Relaxed crystal structures

Li3Zn2SbO6 (C2/m), relaxed in r2SCANh:
{"group": "C2/m", "cell": {"a": 5.23, "b": 9.011, "c": 5.166, "beta": 110.18}, "sites": [["Li", "2a", 0, 0, 0], ["Li", "4g", 0, 0.3292, 0], ["Zn", "4h", 0, 0.1664, 0.5], ["Sb", "2d", 0, 0.5, 0.5], ["O", "4i", 0.2632, 0, 0.7276], ["O", "8j", 0.2345, 0.3427, 0.7348]]}

Ba2ZnWO6 (Fm-3m), relaxed in r2SCANh:
{"group": "Fm-3m", "cell": {"a": 8.109}, "sites": [["Ba", "8c", 0.25, 0.25, 0.25], ["Zn", "4b", 0.5, 0.5, 0.5], ["W", "4a", 0, 0, 0], ["O", "24e", 0.2369, 0, 0]]}

Pb2ZnWO6 (R3), relaxed in r2SCANh:
{"group": "R3", "cell": {"a": 5.682, "c": 13.908}, "sites": [["Pb", "3a", 0, 0, 0.28], ["Pb", "3a", 0, 0, 0.7862], ["Zn", "3a", 0, 0, 0.5253], ["W", "3a", 0, 0, 0.0159], ["O", "9b", 0.1952, 0.3223, 0.0846], ["O", "9b", 0.8017, 0.6947, 0.9239]]}

BaLu2ZnO5 (Immm), relaxed in r2SCANh:
{"group": "Immm", "cell": {"a": 3.68, "b": 5.698, "c": 11.441}, "sites": [["Zn", "2a", 0, 0, 0], ["Ba", "2c", 0.5, 0.5, 0], ["Lu", "4j", 0.5, 0, 0.2048], ["O", "8l", 0, 0.2427, 0.1534], ["O", "2b", 0.5, 0, 0]]}

BaLu2ZnO5 (Imm2), relaxed in r2SCANh:
{"group": "Imm2", "cell": {"a": 3.609, "b": 11.606, "c": 5.758}, "sites": [["Ba", "2a", 0, 0, 0], ["Lu", "4d", 0, 0.2042, 0.4686], ["Zn", "2b", 0, 0.5, 0.0338], ["O", "2a", 0, 0, 0.4485], ["O", "4d", 0, 0.3362, 0.7371], ["O", "4d", 0, 0.3543, 0.2277]]}

Pb2ZnTeO6 (R3), relaxed in r2SCANh:
{"group": "R3", "cell": {"a": 5.673, "c": 13.861}, "sites": [["Pb", "3a", 0, 0, 0.272], ["Pb", "3a", 0, 0, 0.7716], ["Zn", "3a", 0, 0, 0.5139], ["Te", "3a", 0, 0, 0.0067], ["O", "9b", 0.1962, 0.3248, 0.0815], ["O", "9b", 0.8079, 0.6912, 0.9213]]}

PbLu2ZnO5 (Imm2), relaxed in r2SCANh:
{"group": "Imm2", "cell": {"a": 3.454, "b": 11.683, "c": 5.904}, "sites": [["Pb", "2a", 0, 0, 0.04], ["Lu", "4d", 0, 0.2061, 0.4152], ["Zn", "2b", 0, 0.5, 0.073], ["O", "2a", 0, 0, 0.4128], ["O", "4d", 0, 0.3487, 0.6625], ["O", "4d", 0, 0.3383, 0.1483]]}

Pb2ZnWO6 (C2), relaxed in r2SCANh:
{"group": "I2", "cell": {"a": 6.065, "b": 6.143, "c": 7.428, "beta": 89.72}, "sites": [["W", "2a", 0, 0.025, 0], ["Zn", "2b", 0, 0.1055, 0.5], ["Pb", "4c", 0.4961, 0.0907, 0.2595], ["O", "4c", 0.0165, -0.0263, 0.2532], ["O", "4c", 0.2277, 0.2108, 0.9891], ["O", "4c", 0.2135, 0.7497, 0.9912]]}

Pb2ZnWO6 (Imm2), relaxed in r2SCANh:
{"group": "Imm2", "cell": {"a": 6.065, "b": 7.428, "c": 6.154}, "sites": [["Pb", "4d", 0, 0.2599, 0], ["Zn", "2a", 0, 0, 0.4856], ["W", "2b", 0, 0.5, 0.5662], ["O", "4c", 0.2719, 0, 0.881], ["O", "4c", 0.2866, 0, 0.3421], ["O", "4d", 0, 0.2467, 0.618]]}

BaLu2ZnO5 (P4mm), relaxed in r2SCANh:
{"group": "P4mm", "cell": {"a": 3.958, "c": 8.126}, "sites": [["Ba", "1a", 0, 0, 0.98], ["Lu", "1a", 0, 0, 0.5597], ["Lu", "1b", 0.5, 0.5, 0.305], ["Zn", "1b", 0.5, 0.5, 0.7819], ["O", "1b", 0.5, 0.5, 0.0455], ["O", "2c", 0.5, 0, 0.401], ["O", "2c", 0.5, 0, 0.7361]]}
